Relaxed structures: amorphous SiO2/HfO2 with an oxide layer of 75% In and 25% Sc

Each slab has the added oxide between SiO2 below and HfO2 above. Learned potentials melted, quenched and relaxed it. DFT then relaxed only its middle, for up to 12 steps.

A slab (Hf24In6O108Sc2Si24), relaxed in r2SCAN:
164
Lattice="10.5 0 0 0 10.5 0 0 0 29" pbc="T T F"
O 8.751 1.072 5.456
O 0.899 1.515 5.573
O 9.747 3.645 5.664
O 7.981 8.925 5.734
O 6.188 0.344 5.934
O 9.071 6.394 5.94
O 3.649 1.097 5.988
Si 9.928 2.061 6.044
Si 7.746 10.481 6.173
O 7.373 4.471 6.313
Si 8.949 4.845 6.445
Si 2.13 1.106 6.572
Si 8.864 7.868 6.615
O 10.311 8.581 6.694
Si 5.07 1.144 6.786
O 5.533 2.681 6.953
O 1.906 10.106 7.148
Si 6.373 3.944 7.463
O 9.815 1.931 7.673
O 2.064 2.247 7.705
O 8.029 0.079 7.779
O 5.334 5.141 7.804
Si 0.784 9.171 7.831
O 9.45 4.824 8.002
O 8.181 7.773 8.1
O 4.922 0.519 8.286
O 1.421 7.861 8.517
Si 9.256 0.728 8.612
O 7.304 3.575 8.757
O 10.433 10.126 8.843
O 3.167 4.187 8.953
Si 4.35 5.271 9.072
Si 2.384 2.801 9.168
Si 8.432 4.617 9.242
O 3.718 6.763 9.152
Si 7.509 7.524 9.537
O 5.983 8.034 9.452
O 3.563 9.367 9.518
Si 4.215 0.345 9.695
O 7.634 5.925 9.747
O 3.238 1.599 9.893
Si 4.426 8.042 9.897
O 8.784 1.196 10.086
Si 1.028 7.418 10.106
O 1.27 2.996 10.325
O 10.428 6.194 10.285
O 9.224 3.971 10.48
O 5.088 5.073 10.524
O 8.25 8.254 10.765
O 0.345 8.674 10.849
O 5.285 0.279 10.883
O 2.171 6.91 11.108
Si 10.02 5.071 11.4
O 4.375 8.094 11.513
Si 8.701 1.068 11.696
Si 9.496 8.639 11.743
O 3.34 3.742 11.812
Si 1.793 3.324 11.851
Si 4.525 4.814 12.035
O 7.139 1.415 12.198
O 0.801 4.553 12.243
O 9.223 10.162 12.222
Si 3.139 7.423 12.328
Si 5.747 0.447 12.422
O 8.838 5.298 12.507
O 9.422 2.256 12.558
O 3.891 6.067 12.847
In 7.694 3.487 12.919
O 5.72 4.196 12.947
O 1.818 2.205 13.01
O 9.732 7.673 13.007
O 6.267 9.537 13.001
O 4.706 1.22 13.323
O 2.328 8.271 13.401
In 0.281 1.782 14.291
Hf 8.832 6.316 14.335
O 7.055 7.239 14.341
Si 6.647 8.855 14.446
Sc 3.584 2.328 14.519
O 3.51 4.294 14.726
O 7.63 4.425 14.767
O 0.37 10.354 14.843
Hf 1.025 8.481 14.997
O 7.89 9.638 15.04
O 10.281 4.854 15.142
In 5.539 4.596 15.227
O 9.066 2.08 15.413
O 5.342 8.876 15.415
O 9.828 7.577 15.52
Sc 1.889 4.99 15.701
O 2.187 6.948 15.744
O 1.86 2.452 15.766
O 5.213 2.546 15.848
In 9.058 0.15 16.286
Hf 8.971 3.809 16.4
O 8.195 5.684 16.913
O 5.632 5.598 17.038
In 5.62 7.652 16.962
O 1.163 8.892 17.039
O 2.91 5.23 17.426
O 7.196 0.516 17.506
In 9.205 7.305 17.529
O 0.218 0.857 17.602
Hf 5.637 1.823 17.632
O 3.639 0.963 17.654
O 0.036 3.528 17.668
Hf 1.751 2.039 17.772
O 7.409 3.38 17.771
O 0.425 6.266 17.816
Hf 2.191 7.31 17.846
O 9.191 9.227 18.028
O 4.021 8.337 18.066
O 7.086 7.894 18.43
Hf 7.061 5.151 18.647
O 5.019 3.181 18.889
Hf 7.416 9.848 19.115
Hf 0.322 9.947 19.058
Hf 3.577 9.975 19.131
O 2.041 3.411 19.232
Hf 3.759 4.645 19.156
Hf 0.429 4.812 19.171
O 1.899 8.688 19.421
O 5.503 0.258 19.469
O 8.938 5.665 19.519
O 1.931 0.728 19.552
O 5.393 5.84 19.632
O 9.011 0.423 19.727
O 2.085 5.99 19.68
O 0.229 4.665 21.271
O 3.721 4.657 21.268
O 7.222 4.658 21.266
O 0.221 9.914 21.266
O 3.723 9.909 21.264
O 7.226 9.908 21.265
O 0.224 1.942 21.457
O 3.724 1.935 21.461
O 7.226 1.934 21.46
O 0.226 7.19 21.46
O 3.724 7.184 21.463
O 7.226 7.184 21.461
Hf 1.972 0.824 21.746
Hf 5.473 0.821 21.748
Hf 8.976 0.822 21.75
Hf 1.974 6.071 21.755
Hf 5.474 6.071 21.752
Hf 8.976 6.073 21.75
Hf 7.225 3.406 22.85
Hf 3.725 8.658 22.849
Hf 7.226 8.657 22.849
Hf 0.225 3.408 22.852
Hf 3.723 3.406 22.852
Hf 0.225 8.66 22.85
O 1.974 4.701 23.231
O 5.473 4.699 23.224
O 8.972 4.7 23.222
O 1.973 9.952 23.219
O 5.474 9.95 23.221
O 8.973 9.951 23.225
O 1.972 2.258 23.276
O 5.475 2.258 23.274
O 8.976 2.259 23.278
O 1.974 7.511 23.279
O 5.475 7.509 23.275
O 8.976 7.509 23.277

A slab (Hf24In6O108Sc2Si24), relaxed in r2SCAN:
164
Lattice="10.5 0 0 0 10.5 0 0 0 30" pbc="T T F"
O 8.5 3.417 5.382
O 6.526 1.433 5.901
Si 7.221 2.867 6.302
O 3.839 0.305 6.47
O 5.876 3.805 6.515
Si 9.366 3.855 6.772
Si 5.399 0.698 6.867
O 9.153 5.465 6.924
O 0.466 3.497 6.992
O 6.089 9.77 7.135
O 1.533 9.385 7.322
Si 2.679 0.043 7.618
O 3.312 3.668 7.615
O 8.234 2.994 7.654
O 7.688 7.738 7.712
O 1.906 1.447 7.85
Si 4.943 3.433 7.825
Si 1.785 3.06 7.917
Si 8.811 6.591 8.045
O 5.182 1.82 8.057
O 10.291 7.312 8.237
Si 6.584 8.789 8.302
Si 1.046 8.331 8.5
O 2.461 7.602 8.944
O 5.242 8.067 8.925
O 5.672 4.279 9.005
O 3.459 9.999 8.964
O 8.081 5.749 9.242
O 1.367 3.552 9.413
O 7.314 9.8 9.351
Si 3.756 8.474 9.496
O 0.505 9.265 9.714
Si 6.903 4.833 9.948
O 7.918 3.87 10.763
Si 1.714 4.329 10.79
O 3.198 5.108 10.852
Si 7.553 9.456 10.985
O 5.9 5.429 11.124
O 3.758 8.438 11.078
O 8.89 8.549 11.069
O 0.505 5.277 11.154
Si 10.429 9.136 11.208
O 6.347 8.517 11.576
O 10.39 0.184 11.687
O 1.884 3.1 11.878
Si 4.463 5.289 11.867
O 7.82 0.234 11.994
O 0.669 8.171 12.233
Si 4.883 8.201 12.203
Si 8.202 3.633 12.335
O 9.292 2.46 12.452
Si 9.255 0.846 12.633
O 3.914 1.42 12.668
In 0.043 6.36 12.794
O 4.516 6.686 12.755
O 4.155 4.014 12.95
Si 2.982 2.789 12.966
O 6.81 3.284 12.976
O 8.783 4.971 13.255
O 4.631 9.33 13.316
Si 3.714 0.099 13.719
Sc 5.53 2.435 14.063
O 2.245 10.148 14.058
O 9.629 0.502 14.162
O 1.023 5.65 14.367
O 2.478 2.467 14.451
O 6.51 5.631 14.483
Si 8.073 5.576 14.687
O 8.794 7.093 14.757
O 4.574 0.697 14.972
O 7 1.525 15.004
In 0.905 0.788 15.094
O 6.643 8.487 15.211
Sc 4.808 5.772 15.495
O 2.951 7.208 15.489
Si 1.855 5.961 15.675
O 5.128 3.458 15.831
Hf 6.265 10.352 15.841
O 2.991 4.816 15.907
Si 8.072 8.135 15.882
O 8.383 4.714 16.085
O 0.896 2.6 16.379
In 3.126 2.885 16.516
O 8.398 9.679 16.453
In 7.05 3.009 16.577
In 2.98 8.729 16.837
O 1.598 10.313 16.916
O 8.853 1.974 17.002
O 0.949 6.03 17.016
O 4.823 9.645 17.087
O 5.5 6.143 17.184
O 8.238 7.259 17.211
Si 10.221 2.69 17.438
O 6.532 1.047 17.605
Hf 8.505 5.639 18.209
Hf 8.538 0.229 18.302
O 3.18 1.78 18.326
O 10.097 4.012 18.41
O 7.016 3.961 18.532
O 2.784 7.3 18.466
O 0.028 1.629 18.662
O 3.198 4.448 18.835
Hf 5.159 0.095 18.906
Hf 1.523 5.755 18.942
O 6.953 9.524 18.945
O 10.213 9.612 18.879
Hf 1.547 0.256 19.003
In 5.198 5.45 19.016
O 3.293 9.744 19.042
O 10.03 6.506 19.268
O 7.296 6.384 19.603
O 8.286 1.53 19.922
O 5.165 1.77 20.064
Hf 3.344 2.9 20.151
Hf 6.91 2.938 20.317
O 4.9 7.032 20.317
Hf 3.248 8.139 20.318
Hf 10.362 8.184 20.346
Hf 10.338 2.909 20.367
Hf 6.725 8.116 20.377
O 1.679 1.699 20.493
O 1.355 4.217 20.641
O 1.611 6.937 20.626
O 8.637 4.018 20.833
O 5.107 4.16 20.76
O 1.479 9.479 20.756
O 5.1 9.489 20.77
O 8.565 8.943 20.883
O 10.309 2.973 22.449
O 3.308 8.217 22.442
O 6.807 8.221 22.446
O 10.307 8.223 22.45
O 3.306 2.966 22.451
O 6.803 2.969 22.453
O 3.309 0.244 22.644
O 6.809 0.248 22.639
O 10.309 0.249 22.636
O 3.307 5.491 22.638
O 6.809 5.496 22.64
O 10.306 5.5 22.647
Hf 1.554 4.381 22.933
Hf 5.057 4.377 22.932
Hf 8.558 4.383 22.934
Hf 1.558 9.631 22.928
Hf 5.059 9.63 22.928
Hf 8.559 9.632 22.928
Hf 3.308 1.714 24.035
Hf 6.809 1.714 24.034
Hf 10.309 1.716 24.03
Hf 3.309 6.965 24.025
Hf 6.809 6.967 24.029
Hf 10.308 6.97 24.035
O 1.554 3.008 24.407
O 5.053 3.01 24.411
O 8.56 3.008 24.404
O 1.56 8.26 24.401
O 5.057 8.259 24.4
O 8.557 8.261 24.402
O 1.556 0.566 24.457
O 5.061 0.568 24.456
O 8.559 0.566 24.456
O 1.56 5.819 24.458
O 5.058 5.818 24.452
O 8.556 5.82 24.463

A slab (Hf24In6O108Sc2Si24), relaxed in r2SCAN:
164
Lattice="10.5 0 0 0 10.5 0 0 0 29" pbc="T T F"
O 1.021 2.878 5.292
O 8.848 3.365 5.272
O 9.662 0.844 5.423
O 8.934 8.699 5.419
O 3.728 3.622 5.457
O 1.872 5.429 5.479
O 8.555 5.945 5.502
O 5.6 1.878 5.76
Si 10.038 2.383 5.812
O 6.349 4.383 5.754
Si 2.183 3.877 5.887
Si 7.954 4.515 6.018
O 3.03 7.819 6.106
Si 5.149 3.364 6.206
Si 9.135 7.288 6.221
Si 8.817 10.15 6.154
O 4.617 9.996 6.274
O 7.244 10.468 6.271
Si 1.817 6.752 6.434
O 0.26 7.228 6.399
Si 5.798 0.552 6.651
Si 4.233 8.568 6.941
O 5.679 7.827 7.136
O 10.024 2.492 7.44
O 2.139 3.711 7.508
O 8.171 4.303 7.634
O 8.223 7.359 7.58
O 9.385 9.998 7.655
O 4.959 3.397 7.833
O 2.187 6.271 7.945
O 5.723 0.973 8.233
Si 6.803 7.678 8.305
Si 9.48 3.697 8.382
O 0.044 4.913 8.484
Si 1.66 4.864 8.541
O 3.749 8.803 8.455
O 1.15 9.013 8.453
Si 10.202 9.527 8.937
Si 5.338 2.352 9.035
O 6.849 9.014 9.214
O 6.455 6.432 9.281
Si 2.429 8.916 9.446
O 9.263 2.937 9.776
O 9.698 8.254 9.829
O 10.078 0.249 9.985
O 4.109 1.935 9.999
O 6.453 3.03 10.032
O 2.198 4.769 10.06
O 2.739 10.228 10.316
O 1.726 7.902 10.578
O 4.234 6.287 10.666
Si 5.841 6.433 10.772
Si 6.549 9.293 10.786
Si 3.908 0.628 10.968
O 5.312 10.287 10.991
Si 0.163 7.97 11.135
Si 3.119 5.303 11.287
Si 9.546 2.801 11.365
Si 9.419 10.416 11.441
Si 6.762 3.613 11.545
O 6.211 7.849 11.486
O 7.877 9.914 11.463
O 6.348 5.185 11.641
O 0.47 3.364 11.766
O 10.01 6.732 11.886
O 8.342 3.716 11.964
O 9.399 1.363 12.142
O 10.388 9.29 12.112
O 3.641 4.113 12.229
O 3.512 1.084 12.446
O 2.288 6.154 12.453
In 0.39 5.144 12.609
O 6.09 2.676 12.652
Sc 4.322 2.636 13.352
O 2.485 9.389 14.185
In 3.015 5.465 14.305
O 1.123 4.598 14.456
O 1.733 1.572 14.564
Si 2.809 0.377 14.776
O 4.578 4.295 14.825
O 4.34 0.967 14.965
O 10.291 7.08 15.415
O 10.162 9.72 15.44
In 10.479 1.262 15.574
Hf 1.358 8.485 15.582
O 2.649 6.859 15.848
In 8.585 8.284 15.808
O 9.62 3.062 16.09
In 0.034 5.049 16.082
O 6.811 2.852 16.244
In 6 4.83 16.161
Sc 5.91 1.038 16.256
O 7.529 6.343 16.311
O 7.378 10.067 16.336
O 2.273 10.381 16.36
O 1.475 4.997 17.65
Hf 8.327 2.959 17.702
O 4.491 5.337 17.654
O 1.518 8.272 17.702
O 4.492 0.73 17.756
O 9.545 1.107 17.808
O 9.394 4.883 17.916
O 9.287 8.243 17.934
Hf 2.788 6.5 17.957
O 4.066 8.267 18.028
O 6.872 8.206 18.165
Hf 2.934 9.892 18.185
O 7.008 1.433 18.378
O 6.938 4.463 18.366
Hf 7.928 6.427 18.418
Hf 7.947 9.991 18.385
O 1.258 2.946 19.447
Hf 0.335 4.742 19.415
Hf 0.189 8.265 19.41
O 1.305 10.177 19.377
Hf 5.345 1.14 19.529
Hf 0.115 1.369 19.542
Hf 5.252 4.855 19.482
Hf 5.422 8.201 19.544
O 1.352 6.57 19.599
O 9.181 2.968 19.816
O 6.529 9.962 19.846
O 4.526 2.989 19.893
O 3.969 6.454 19.927
O 6.516 6.456 19.87
O 9.325 6.545 19.941
O 4.005 10.04 19.996
O 9.306 9.976 19.96
O 5.201 1.255 21.625
O 10.448 1.252 21.605
O 10.449 4.747 21.609
O 5.199 4.754 21.624
O 5.202 8.249 21.623
O 10.449 8.253 21.607
O 7.92 1.248 21.809
O 2.673 1.251 21.812
O 2.675 4.748 21.815
O 7.92 4.75 21.802
O 7.921 8.248 21.799
O 2.676 8.253 21.814
Hf 3.791 2.999 22.11
Hf 9.038 3 22.087
Hf 3.792 6.501 22.107
Hf 9.039 6.499 22.087
Hf 3.79 10.002 22.107
Hf 9.037 9.999 22.086
Hf 1.197 1.249 23.195
Hf 6.456 1.248 23.206
Hf 1.201 4.747 23.197
Hf 6.456 4.749 23.204
Hf 6.458 8.246 23.202
Hf 1.2 8.25 23.195
O 2.348 2.997 23.631
O 5.162 3.003 23.584
O 7.604 3 23.62
O 10.406 2.999 23.562
O 2.347 6.499 23.624
O 5.161 6.501 23.583
O 7.605 6.499 23.618
O 10.407 6.5 23.561
O 2.346 10 23.628
O 5.16 10.002 23.578
O 7.604 9.993 23.62
O 10.405 10.005 23.561

A slab (Hf24In6O108Sc2Si24), relaxed in r2SCAN:
164
Lattice="10.5 0 0 0 10.5 0 0 0 29" pbc="T T F"
O 0.058 4.29 5.23
O 0.013 8.662 5.222
O 9.067 2.102 5.339
O 8.322 10.027 5.301
O 1.52 6.485 5.473
O 8.272 7.332 5.496
O 6.614 1.457 5.62
O 2.605 4.09 5.595
O 2.578 8.879 5.562
O 8.034 4.657 5.692
Si 9.26 3.594 5.899
Si 9.034 8.709 5.872
Si 8.101 0.973 5.975
Si 1.323 4.971 5.97
Si 1.286 8.006 5.95
O 4.821 10.1 5.985
O 4.25 2.17 6.079
O 4.728 7.453 6.116
O 4.949 4.838 6.418
Si 3.943 8.838 6.412
Si 5.319 1.043 6.475
Si 3.852 3.66 6.508
Si 8.076 6.075 6.499
Si 5.199 6.271 7.122
O 6.773 6.34 7.383
O 9.481 3.463 7.516
O 9.126 8.83 7.496
O 8.233 0.871 7.598
O 1.112 4.947 7.598
O 9.29 6.03 7.581
O 1.049 8.034 7.563
O 3.565 8.89 7.991
O 5.707 0.946 8.066
O 3.523 3.583 8.068
Si 10.117 4.784 8.22
Si 10.39 8.672 8.499
O 4.507 6.543 8.569
Si 7.152 0.854 8.817
O 1.491 1.993 8.844
O 0.258 10.191 8.912
Si 4.094 7.921 9.245
Si 2.783 2.951 9.333
O 7.481 2.19 9.654
Si 0.678 0.943 9.81
O 10.147 4.835 9.788
O 10.031 7.917 9.861
O 7.117 10.128 9.869
O 5.537 8.136 9.982
O 3.704 2.002 10.283
O 2.681 4.206 10.387
O 2.975 7.661 10.4
O 9.923 1.645 10.556
O 4.428 10.175 10.635
Si 5.898 9.496 10.741
O 1.761 0.373 10.899
Si 8.426 2.22 10.975
Si 3.326 0.719 11.188
Si 9.625 4.883 11.316
Si 9.935 7.746 11.448
O 8.483 3.77 11.46
O 9.084 6.392 11.682
Si 3.265 4.219 11.906
Si 2.611 7.347 11.944
O 0.977 7.611 12.047
O 7.721 1.379 12.111
O 0.368 4.591 12.23
O 4.865 4.017 12.287
O 6.275 9.366 12.317
O 2.853 5.778 12.409
O 9.47 8.947 12.441
O 3.527 0.728 12.78
O 2.467 3.274 12.935
O 3.215 8.297 13.078
In 8.079 10.332 13.312
In 4.664 9.652 13.69
Si 5.37 3.745 13.828
Hf 1.261 4.789 13.961
Sc 0.521 8.656 13.993
O 0.984 0.001 14.311
O 6.917 4.153 14.28
O 5.105 2.274 14.43
Sc 2.477 1.49 14.511
O 8.953 1.37 14.628
O 0.99 6.73 14.632
O 9.95 4.456 14.735
O 4.602 4.849 14.799
O 6.701 10.168 14.894
O 9.223 8.496 15.214
O 2.054 3.538 15.332
O 3.873 0.141 15.364
Hf 8.561 3.172 15.416
O 6.475 7.435 15.669
In 9.705 6.411 15.765
Hf 6.314 5.542 15.862
In 10.227 0.521 16.079
Hf 5.598 1.073 16.052
O 1.596 1.34 16.459
O 8.156 5.149 16.487
Hf 7.541 8.878 16.541
In 3.455 4.197 16.578
O 7 2.436 16.722
O 9.535 2.63 17.094
O 0.879 9.168 17.175
O 4.295 2.231 17.259
O 5.958 9.923 17.321
O 5.293 4.96 17.427
O 3.071 6.116 17.356
O 0.333 6.134 17.493
O 8.741 10.439 17.47
Hf 2.186 0.216 17.928
Hf 1.81 7.519 18.035
O 8.495 7.701 18.01
O 3.34 9.064 18.044
Hf 8.163 2.619 18.541
O 5.603 7.509 18.898
Hf 4.407 5.931 19.015
Hf 9.487 6.159 19.017
In 9.761 9.391 18.992
Hf 5.042 9.366 19.126
Hf 4.67 2.435 19.2
O 6.378 3.643 19.343
O 8.787 4.315 19.306
O 0.893 0.095 19.417
O 3.129 1.209 19.443
O 5.97 0.775 19.491
O 3.446 4.067 19.567
O 0.394 7.666 19.569
O 2.825 6.952 19.778
O 8.547 1.684 20.344
O 0.4 5.429 20.729
O 3.684 9.658 20.705
O 0.694 2.294 20.757
O 8.656 6.553 20.861
O 8.829 9.384 20.917
O 5.24 5.768 20.977
O 6.144 9.142 21.058
Hf 1.747 3.937 21.223
Hf 6.731 4.249 21.244
Hf 7.173 0.488 21.326
Hf 2.033 0.591 21.258
O 6.037 2.327 21.399
Hf 1.639 7.198 21.48
O 1.181 9.167 21.595
O 3.06 2.487 21.75
Hf 7.311 7.671 22.006
Hf 9.731 2.172 22.169
O 2.675 5.393 22.229
O 8.364 3.668 22.29
Hf 9.52 5.48 22.386
Hf 4.519 9.307 22.461
Hf 9.904 9.451 22.627
O 7.242 5.743 22.692
O 3.223 7.721 22.687
O 8.553 0.629 22.834
O 0.552 0.723 22.779
Hf 4.646 2.078 22.831
O 0.327 3.861 22.811
Hf 4.529 5.98 22.792
O 0.103 7.14 22.872
O 3.324 0.37 22.991
O 5.837 0.388 22.952
O 5.608 7.693 23.225
O 4.977 4.028 23.306
O 8.37 8.429 23.399

A slab (Hf24In6O108Sc2Si24), relaxed in r2SCAN:
164
Lattice="10.5 0 0 0 10.5 0 0 0 28" pbc="T T F"
O 4.976 3.59 5.004
O 7.311 4.863 5.056
O 5.118 6.359 5.065
O 6.064 8.851 5.117
O 5.819 0.955 5.206
O 8.28 0.032 5.337
O 8.697 2.614 5.311
O 0.345 1.408 5.383
O 3.318 1.573 5.483
Si 5.746 4.946 5.521
O 3.46 8.271 5.72
Si 6.719 10.214 5.741
Si 4.845 2.131 5.756
O 9.864 5.05 5.814
Si 5.002 7.804 5.794
Si 9.296 1.217 5.887
Si 8.514 4.124 5.868
Si 1.825 1.175 6.061
O 1.703 10.051 6.066
O 1.164 7.209 6.272
Si 2.095 8.552 6.546
Si 0.31 5.913 6.846
O 5.679 4.941 7.153
O 1.847 2.175 7.349
O 5.481 2.404 7.266
O 7.958 3.794 7.365
O 5.318 7.782 7.394
O 6.62 9.999 7.379
O 9.252 0.925 7.516
O 1.253 4.799 7.578
Si 6.4 3.652 7.838
O 9.771 6.56 7.871
O 2.117 8.838 8.145
Si 1.799 3.466 8.327
Si 5.643 9.071 8.328
O 8.858 8.914 8.545
O 4.357 10.012 8.646
Si 9.054 0.027 8.858
O 3.209 3.858 9.041
Si 9.441 7.489 9.148
Si 2.84 9.847 9.188
O 2.377 0.859 9.422
O 0.741 2.908 9.438
O 6.534 3.608 9.412
O 10.414 0.276 9.685
O 6.162 8.501 9.744
O 7.874 0.571 9.875
O 8.413 6.612 10.043
Si 0.992 1.434 10.096
O 0.234 7.787 10.086
Si 3.485 4.385 10.552
O 3.917 5.966 10.569
O 2.496 9.151 10.616
Si 6.347 3.644 10.979
Si 1.226 8.331 11.226
O 4.765 3.636 11.266
Si 7.407 0.722 11.425
Si 6.025 8.545 11.369
O 2.274 4.175 11.546
Si 8.071 6.284 11.606
O 1.11 1.541 11.659
O 6.855 2.263 11.704
O 7.128 4.884 11.684
O 6.277 10.107 11.756
O 4.573 8.072 11.916
Si 3.617 6.764 11.962
O 1.986 7.074 11.99
O 7.107 7.539 12.043
O 8.586 0.541 12.505
O 9.349 6.087 12.523
O 0.571 9.111 12.461
In 1.849 0.311 13.05
O 3.802 5.907 13.317
Sc 2.639 3.989 13.436
In 0.327 6.76 13.798
Si 9.055 1.124 13.944
O 8.779 2.747 13.936
O 2.527 2.099 14.006
O 3.696 10.23 13.957
In 6.651 3.28 14.142
O 0.101 0.7 14.252
O 0.945 4.775 14.31
O 4.494 3.63 14.515
O 6.043 1.442 14.783
O 9.142 7.743 14.896
O 1.627 8.152 14.851
O 5.243 7.782 15.141
O 8.347 0.386 15.214
Hf 4.018 1.542 15.182
O 6.821 5.028 15.18
Sc 4.777 5.681 15.153
In 10.32 9.35 15.216
In 9.832 3.968 15.336
Hf 3.468 8.828 15.448
In 7.249 7.718 15.932
O 2.574 0.1 16.083
O 3.09 5.763 16.402
O 8.374 3.23 16.634
O 5.072 10.357 16.596
Hf 6.914 0.828 16.66
O 0.093 5.531 16.74
O 3.027 2.664 16.866
O 0.444 2.758 16.909
O 5.8 2.703 17.07
O 5.529 6.04 17.057
O 0.147 10.074 17.076
Hf 1.813 4.454 17.231
O 8.021 6.396 17.336
O 7.7 9.367 17.278
Hf 1.556 1.073 17.431
Hf 6.924 4.562 17.403
O 3.367 8.272 17.528
O 8.247 1.158 18.254
Hf 4.159 6.418 18.355
Hf 4.382 2.711 18.535
Hf 9.441 2.787 18.476
Hf 9.614 6.095 18.455
Hf 4.42 9.783 18.516
Hf 9.3 9.839 18.507
O 3.036 0.856 18.729
O 3.091 4.589 18.719
O 8.327 4.434 18.882
O 10.212 7.989 18.884
O 5.577 0.967 18.988
O 0.19 1.06 19.031
O 0.41 4.44 18.975
O 5.58 4.407 19.003
O 5.366 8.018 19.05
O 4.306 2.741 20.642
O 9.557 2.737 20.641
O 4.308 6.234 20.637
O 9.555 6.239 20.637
O 9.554 9.749 20.633
O 4.306 9.75 20.634
O 1.581 2.739 20.84
O 6.831 2.736 20.831
O 1.578 6.236 20.834
O 6.83 6.232 20.837
O 1.579 9.741 20.83
O 6.828 9.736 20.834
Hf 0.463 0.989 21.125
Hf 5.712 0.986 21.123
Hf 0.465 4.486 21.128
Hf 5.713 4.483 21.128
Hf 0.466 7.989 21.121
Hf 5.718 7.984 21.124
Hf 3.049 2.737 22.228
Hf 8.296 2.733 22.223
Hf 3.051 6.236 22.219
Hf 8.301 6.233 22.222
Hf 3.05 9.741 22.218
Hf 8.301 9.738 22.219
O 4.339 0.989 22.596
O 7.146 0.986 22.648
O 9.588 0.986 22.598
O 4.341 4.488 22.6
O 9.588 4.488 22.596
O 1.904 7.989 22.642
O 4.343 7.99 22.589
O 7.154 7.984 22.649
O 9.593 7.99 22.59
O 1.897 0.986 22.652
O 1.9 4.49 22.654
O 7.149 4.482 22.653

A slab (Hf24In6O108Sc2Si24), relaxed in r2SCAN:
164
Lattice="10.5 0 0 0 10.5 0 0 0 30" pbc="T T F"
O 4.485 0.013 5.204
O 4.401 7.62 5.267
O 4.502 2.638 5.751
O 2.312 8.982 5.844
Si 3.951 9.093 5.803
O 3.802 5.15 5.946
Si 5.057 1.201 6.201
O 6.688 1.162 6.366
Si 4.222 6.594 6.548
O 2.048 3.235 6.579
Si 3.596 3.694 6.595
O 0.42 6.954 6.981
Si 1.615 8.083 7.053
O 10.227 4.294 7.204
O 8.996 0.065 7.253
O 5.656 6.439 7.29
O 4.698 9.013 7.267
O 8.428 6.353 7.479
O 2.917 7.122 7.462
Si 7.608 0.792 7.682
O 4.47 0.941 7.718
Si 0.862 3.185 7.679
Si 9.959 5.845 7.72
O 0.477 1.61 7.862
O 0.916 9.347 7.854
Si 10.395 0.1 8.115
O 4.059 3.789 8.142
Si 6.963 6.134 8.182
Si 5.059 10.08 8.415
O 6.933 4.547 8.473
O 8.03 2.126 8.554
O 6.671 10.283 8.581
O 1.39 3.783 9.105
Si 7.068 3.202 9.338
O 10.259 5.785 9.326
O 5.685 2.427 9.504
Si 4.176 3.03 9.589
O 6.949 7.022 9.566
O 9.892 0.013 9.661
O 4.395 9.758 9.817
O 3.266 1.698 9.939
Si 0.521 4.635 10.206
Si 3.829 0.454 10.798
O 7.425 3.668 10.839
O 4.018 4.018 10.822
O 9.995 3.619 10.925
O 0.214 8.305 10.852
Si 7.552 7.321 11.034
Si 9.762 9.56 10.952
O 8.198 8.864 11.104
O 1.366 5.368 11.425
O 8.453 6.049 11.533
O 2.62 10.184 11.56
O 5.066 0.847 11.768
Si 7.93 4.539 12.075
O 6.343 7.643 12.107
O 9.925 0.06 12.238
O 3.9 6.352 12.325
In 10.256 2.221 12.402
Sc 3.084 4.516 12.416
In 0.617 7.093 12.398
In 6.388 9.967 12.406
O 1.944 2.512 12.742
Si 4.961 7.304 12.994
O 4.496 8.943 12.996
Si 2.914 9.479 12.996
O 8.656 3.493 13.147
O 6.901 4.931 13.275
O 2.06 8.196 13.34
O 7.665 0.073 13.823
O 9.764 7.624 13.933
O 2.764 0.221 14.035
Si 1.906 1.579 14.09
O 0.25 1.437 14.345
In 9.602 9.768 14.434
O 0.285 4.609 14.465
O 3.566 4.575 14.486
O 5.173 7.005 14.545
Si 7.668 4.027 14.588
O 6.312 3.135 14.943
O 2.257 2.399 15.432
In 7.142 1.28 15.529
O 8.075 5.363 15.505
Hf 10.003 6.233 15.476
Hf 3.525 6.342 15.453
O 8.696 2.863 15.588
O 0.718 9.57 15.661
In 4.334 3.022 15.823
O 1.503 6.96 15.772
O 5.078 0.94 15.93
Hf 0.267 3.15 15.872
O 3.291 8.63 16.154
O 8.407 10.259 16.309
Si 1.647 8.507 16.38
O 6.423 8.387 16.701
O 0.2 4.893 16.919
O 4.131 5.631 17.079
O 9.299 7.261 17.085
Hf 4.573 9.86 17.183
Si 7.49 9.385 17.346
Sc 7.325 6.213 17.377
O 6.349 3.966 17.705
O 3.685 3.175 17.793
O 0.806 2.663 17.854
O 1.333 8.469 17.982
O 6.456 -0.001 18.06
O 3.056 0.38 18.155
O 8.548 5.16 18.584
O 8.229 8.904 18.675
Hf 10.476 4.46 18.838
Hf 4.724 4.649 18.799
O 5.972 6.425 18.827
O 4.301 8.712 18.867
Hf 10.036 7.966 19.008
Hf 2.435 2.173 19.059
Hf 7.484 3.541 19.277
O 0.157 6.227 19.825
Hf 2.639 9.524 19.762
O 9.391 3.115 19.948
O 6.541 1.903 19.964
Hf 7.127 10.493 20.112
O 1.452 3.864 20.152
O 3.753 5.757 20.176
Hf 5.066 7.375 20.315
O 0.743 8.993 20.283
O 8.97 0.174 20.436
O 3.904 3.062 20.404
O 6.211 4.325 20.445
O 1.321 1.231 20.558
O 3.667 0.361 20.821
O 6.422 8.819 20.93
O 9.075 7.877 21.029
O 3.34 8.201 21.236
Hf 0.139 2.698 21.548
Hf 2.893 4.525 21.651
Hf 5.556 2.664 21.765
Hf 10.288 6.357 21.948
Hf 10.123 9.751 21.877
O 6.027 6.602 21.956
O 6.337 0.686 22.064
O 1.792 6.057 22.209
Hf 2.695 0.966 22.444
O 9.885 4.39 22.49
Hf 7.558 8.009 22.525
O 9.844 1.222 22.587
O 1.943 2.894 22.616
O 4.577 4.517 22.718
O 1.41 10.021 22.747
O 7.365 3.097 22.782
O 0.323 7.931 22.995
Hf 2.415 8.089 22.999
O 8.5 9.688 23.143
O 8.621 6.431 23.231
O 4.412 1.708 23.268
Hf 8.133 1.346 23.702
Hf 5.219 6.231 23.741
O 3.531 9.822 23.699
Hf 5.451 10.273 23.681
Hf 8.257 4.473 23.916
O 6.017 8.301 23.851
O 3.465 6.962 24.243
O 6.603 5.232 24.715
O 8.856 2.818 24.821
O 6.691 0.654 24.872
